Relaxed structures from a DFT study of one Na atom on free-standing pristine monolayer 1H-MoS2, at 2% biaxial tension

They can include metastable forms and reference structures, such as a clean host or a free molecule. Learned potentials proposed many of the starting structures, and made any amorphous part.

A slab (Mo27NaS54, net moment 1 μB), relaxed in r2SCAN+rVV10:
82
Lattice="14.5613 8.407 0 -14.5613 8.407 0 0 0 17" pbc="T T F"
S -1.616 0.94 5.974
S 1.626 0.94 5.964
S -6.474 3.74 5.96
S -3.24 3.739 5.961
S 0.006 3.737 5.96
S 3.242 3.738 5.961
S 6.474 3.739 5.96
S -11.32 6.542 5.962
S -8.089 6.54 5.958
S -4.854 6.538 5.957
S -1.616 6.536 5.958
S 1.619 6.539 5.957
S 4.854 6.539 5.957
S 8.087 6.543 5.96
S 11.321 6.537 5.973
S -9.702 9.343 5.961
S -6.469 9.341 5.957
S -3.235 9.336 5.959
S 0 9.336 5.96
S 3.237 9.341 5.957
S 6.468 9.345 5.96
S 9.7 9.345 5.962
S -4.852 12.138 5.96
S -1.615 12.135 5.962
S 1.618 12.139 5.96
S 4.852 12.144 5.959
S 0.006 14.942 5.974
Mo -3.25 1.876 7.498
Mo 0.015 1.878 7.499
Mo 3.245 1.872 7.499
Mo -8.091 4.673 7.493
Mo -4.857 4.675 7.494
Mo -1.616 4.67 7.494
Mo 1.623 4.674 7.494
Mo 4.858 4.674 7.494
Mo 8.091 4.673 7.494
Mo -12.928 7.482 7.499
Mo -9.7 7.475 7.495
Mo -6.47 7.473 7.492
Mo -3.236 7.469 7.492
Mo 0.002 7.47 7.493
Mo 3.237 7.473 7.492
Mo 6.468 7.475 7.493
Mo 9.693 7.481 7.498
Mo 12.944 7.472 7.497
Mo -8.084 10.277 7.493
Mo -4.854 10.27 7.493
Mo -1.618 10.267 7.497
Mo 1.62 10.27 7.494
Mo 4.852 10.276 7.493
Mo 8.084 10.28 7.497
Mo -3.234 13.061 7.497
Mo 0.002 13.06 7.499
Mo 3.236 13.076 7.495
S 1.629 0.941 9.033
S -1.617 0.956 9.022
S -6.475 3.744 9.028
S -3.242 3.745 9.027
S 0.007 3.745 9.029
S 3.243 3.743 9.029
S 6.474 3.739 9.027
S -11.312 6.54 9.028
S -8.086 6.541 9.028
S -4.854 6.54 9.027
S -1.616 6.537 9.026
S 1.62 6.541 9.027
S 4.853 6.54 9.027
S 8.08 6.541 9.029
S 11.307 6.529 9.022
S -9.698 9.342 9.029
S -6.47 9.34 9.027
S -3.238 9.334 9.028
S 0.003 9.333 9.028
S 3.238 9.339 9.027
S 6.464 9.344 9.028
S 9.697 9.347 9.033
S -4.856 12.133 9.027
S -1.616 12.131 9.032
S 1.623 12.134 9.029
S 4.853 12.143 9.027
S 0.019 14.933 9.022
Na -1.611 15.881 11.043

A slab (Mo27NaS54, net moment 1 μB), relaxed in r2SCAN+rVV10:
82
Lattice="14.5613 8.407 0 -14.5613 8.407 0 0 0 17" pbc="T T F"
S -1.626 0.94 5.97
S 1.623 0.94 5.969
S -6.477 3.74 5.957
S -3.245 3.74 5.961
S -0.001 3.738 5.96
S 3.243 3.74 5.961
S 6.475 3.741 5.958
S -11.323 6.538 5.96
S -8.092 6.542 5.956
S -4.858 6.539 5.956
S -1.62 6.537 5.958
S 1.617 6.537 5.958
S 4.856 6.539 5.957
S 8.09 6.542 5.958
S 11.321 6.538 5.961
S -9.702 9.345 5.96
S -6.47 9.344 5.956
S -3.238 9.338 5.956
S -0.001 9.334 5.957
S 3.236 9.338 5.956
S 6.468 9.343 5.956
S 9.7 9.344 5.96
S -4.852 12.142 5.958
S -1.617 12.136 5.959
S 1.614 12.135 5.958
S 4.85 12.142 5.957
S -0.001 14.936 5.969
Mo -0.001 1.879 7.495
Mo 3.252 1.877 7.499
Mo -8.094 4.673 7.491
Mo -4.861 4.676 7.493
Mo -1.622 4.672 7.494
Mo 1.619 4.672 7.494
Mo 4.859 4.676 7.494
Mo 8.092 4.673 7.492
Mo -12.936 7.469 7.493
Mo -9.704 7.475 7.493
Mo -6.473 7.475 7.491
Mo -3.239 7.471 7.491
Mo -0.001 7.469 7.492
Mo 3.237 7.471 7.491
Mo 6.471 7.475 7.491
Mo 9.702 7.475 7.494
Mo 12.934 7.469 7.494
Mo -8.084 10.279 7.493
Mo -4.853 10.274 7.491
Mo -1.62 10.268 7.492
Mo 1.618 10.267 7.492
Mo 4.851 10.274 7.49
Mo 8.082 10.279 7.493
Mo 11.307 10.284 7.499
Mo -3.235 13.073 7.494
Mo -0.001 13.056 7.498
Mo 3.233 13.072 7.492
S -1.632 0.944 9.022
S 1.63 0.943 9.022
S -6.479 3.742 9.026
S -3.248 3.748 9.028
S -0.001 3.743 9.029
S 3.245 3.747 9.028
S 6.476 3.741 9.027
S -11.319 6.535 9.025
S -8.09 6.541 9.026
S -4.858 6.541 9.026
S -1.62 6.54 9.026
S 1.618 6.54 9.026
S 4.856 6.541 9.026
S 8.087 6.541 9.027
S 11.317 6.535 9.027
S -9.694 9.343 9.028
S -6.467 9.343 9.026
S -3.239 9.337 9.026
S -0.001 9.333 9.026
S 3.237 9.337 9.025
S 6.465 9.343 9.026
S 9.691 9.343 9.028
S -4.854 12.14 9.025
S -1.622 12.13 9.028
S 1.62 12.129 9.027
S 4.851 12.14 9.024
S 0 14.927 9.02
Na -0.002 16.809 11.044

A slab (Mo27NaS54, net moment 1 μB), relaxed in r2SCAN+rVV10:
82
Lattice="14.5613 8.407 0 -14.5613 8.407 0 0 0 17" pbc="T T F"
S -6.456 3.729 5.958
S -3.226 3.73 5.961
S 0.019 3.728 5.969
S 3.264 3.73 5.962
S -8.075 6.53 5.956
S -4.841 6.528 5.958
S -1.603 6.529 5.958
S 1.64 6.529 5.959
S 4.878 6.528 5.958
S 8.112 6.529 5.956
S -12.922 9.328 5.969
S -9.685 9.332 5.959
S -6.452 9.332 5.956
S -3.22 9.329 5.956
S 0.019 9.325 5.956
S 3.257 9.329 5.956
S 6.49 9.332 5.956
S 9.723 9.332 5.959
S 12.959 9.328 5.969
S -8.068 12.136 5.958
S -4.834 12.13 5.956
S -1.597 12.127 5.958
S 1.634 12.127 5.958
S 4.871 12.13 5.956
S -3.217 14.93 5.959
S 0.019 14.924 5.961
S 3.254 14.93 5.959
Mo -3.23 1.863 7.496
Mo 0.019 1.857 7.493
Mo -8.075 4.661 7.491
Mo -4.843 4.664 7.496
Mo -1.611 4.667 7.496
Mo 1.648 4.667 7.496
Mo 4.881 4.664 7.496
Mo -9.689 7.462 7.492
Mo -6.457 7.464 7.491
Mo -3.223 7.463 7.492
Mo 0.018 7.461 7.492
Mo 3.26 7.463 7.492
Mo 6.494 7.464 7.491
Mo 9.726 7.461 7.492
Mo -11.294 10.27 7.496
Mo -8.067 10.267 7.492
Mo -4.835 10.264 7.49
Mo -1.6 10.26 7.491
Mo 1.637 10.26 7.491
Mo 4.872 10.264 7.49
Mo 8.104 10.267 7.492
Mo -6.449 13.068 7.491
Mo -3.216 13.061 7.492
Mo 0.019 13.057 7.496
Mo 3.253 13.061 7.492
Mo -1.6 15.855 7.496
Mo 1.637 15.855 7.496
S -6.46 3.729 9.027
S -3.229 3.732 9.029
S 0.018 3.743 9.021
S 3.266 3.732 9.029
S -8.074 6.529 9.026
S -4.842 6.532 9.027
S -1.604 6.536 9.025
S 1.642 6.536 9.025
S 4.879 6.532 9.027
S 8.112 6.529 9.026
S -12.909 9.321 9.021
S -9.679 9.329 9.026
S -6.451 9.332 9.025
S -3.22 9.33 9.025
S 0.018 9.326 9.025
S 3.258 9.33 9.025
S 6.488 9.332 9.025
S 9.716 9.329 9.026
S 12.947 9.321 9.021
S -8.064 12.136 9.027
S -4.834 12.129 9.025
S -1.6 12.124 9.027
S 1.637 12.124 9.027
S 4.871 12.129 9.025
S -3.222 14.926 9.026
S 0.019 14.921 9.029
S 3.26 14.926 9.026
Na 0.018 1.857 11.044
